Relaxed crystal structures

Ca2AlAsO6 (P21/c), relaxed in HSE06:
{"group": "P2_1/n", "cell": {"a": 5.216, "b": 5.216, "c": 7.368, "beta": 90.05}, "sites": [["Ca", "4e", 0.9955, 0.5248, 0.2499], ["Al", "2a", 0, 0, 0], ["As", "2d", 0, 0, 0.5], ["O", "4e", 0.0568, 0.9925, 0.2556], ["O", "4e", 0.2852, 0.2266, 0.9706], ["O", "4e", 0.2272, 0.716, 0.9705]]}

Ca2TiGeO6 (P21/c), relaxed in HSE06:
{"group": "P2_1/n", "cell": {"a": 5.306, "b": 5.353, "c": 7.524, "beta": 89.94}, "sites": [["Ca", "4e", 0.9932, 0.5339, 0.2495], ["Ge", "2a", 0, 0, 0], ["Ti", "2d", 0, 0, 0.5], ["O", "4e", 0.0668, 0.9865, 0.2463], ["O", "4e", 0.2815, 0.2117, 0.965], ["O", "4e", 0.2107, 0.7186, 0.9652]]}

Ca2TiSiO6 (P21/c), relaxed in HSE06:
{"group": "P2_1/n", "cell": {"a": 5.225, "b": 5.223, "c": 7.378, "beta": 89.93}, "sites": [["Ca", "4e", 0.9968, 0.517, 0.2495], ["Si", "2a", 0, 0, 0], ["Ti", "2d", 0, 0, 0.5], ["O", "4e", 0.0492, 0.9948, 0.2397], ["O", "4e", 0.2618, 0.2176, 0.9746], ["O", "4e", 0.2168, 0.7373, 0.9746]]}

CaAl2ThO6 (Pmc21), relaxed in HSE06:
{"group": "Pmc2_1", "cell": {"a": 7.497, "b": 5.293, "c": 5.294}, "sites": [["Th", "2a", 0, 0.7506, 0.028], ["Ca", "2b", 0.5, 0.7568, 0.9849], ["Al", "4c", 0.2624, 0.7513, 0.5069], ["O", "2a", 0, 0.8058, 0.5015], ["O", "2b", 0.5, 0.6874, 0.5203], ["O", "4c", 0.2079, 0.4763, 0.2808], ["O", "4c", 0.2681, 0.0307, 0.7261]]}

CaAl2ThO6 (Pmn21), relaxed in HSE06:
{"group": "Pmn2_1", "cell": {"a": 7.469, "b": 5.303, "c": 5.275}, "sites": [["Th", "2a", 0, 0.7814, 0.995], ["Ca", "2a", 0, 0.2797, 0.507], ["Al", "4b", 0.2491, 0.2529, 0.0018], ["O", "2a", 0, 0.2372, 0.0651], ["O", "2a", 0, 0.7391, 0.4338], ["O", "4b", 0.2155, 0.0297, 0.7229], ["O", "4b", 0.2153, 0.5345, 0.7861]]}

CaAl2ThO6 (P21/m), relaxed in HSE06:
{"group": "P2_1/m", "cell": {"a": 5.282, "b": 7.492, "c": 5.291, "beta": 89.66}, "sites": [["Th", "2e", 0.0204, 0.25, 0.9975], ["Ca", "2e", 0.5196, 0.25, 0.5084], ["Al", "2b", 0.5, 0, 0], ["Al", "2c", 0, 0, 0.5], ["O", "2e", 0.4953, 0.25, 0.0659], ["O", "2e", 0.9871, 0.25, 0.4363], ["O", "4f", 0.2644, 0.0383, 0.7359], ["O", "4f", 0.7795, 0.03, 0.7792]]}

CaAl2ThO6 (Pmma), relaxed in HSE06:
{"group": "Pmma", "cell": {"a": 7.469, "b": 5.27, "c": 5.307}, "sites": [["Ca", "2e", 0.25, 0, 0.4892], ["Al", "2a", 0, 0, 0], ["Al", "2d", 0, 0.5, 0.5], ["Th", "2f", 0.25, 0.5, 0.0004], ["O", "2e", 0.25, 0, 0.9322], ["O", "2f", 0.25, 0.5, 0.5654], ["O", "8l", 0.0351, 0.2578, 0.2421]]}

CaAl2ThO6 (Imm2), relaxed in HSE06:
{"group": "Imm2", "cell": {"a": 5.267, "b": 7.451, "c": 5.298}, "sites": [["Ca", "2a", 0, 0, 0], ["Al", "4d", 0, 0.2487, 0.4946], ["Th", "2b", 0, 0.5, 0.9866], ["O", "2a", 0, 0, 0.5623], ["O", "2b", 0, 0.5, 0.4211], ["O", "8e", 0.2476, 0.2878, 0.7471]]}
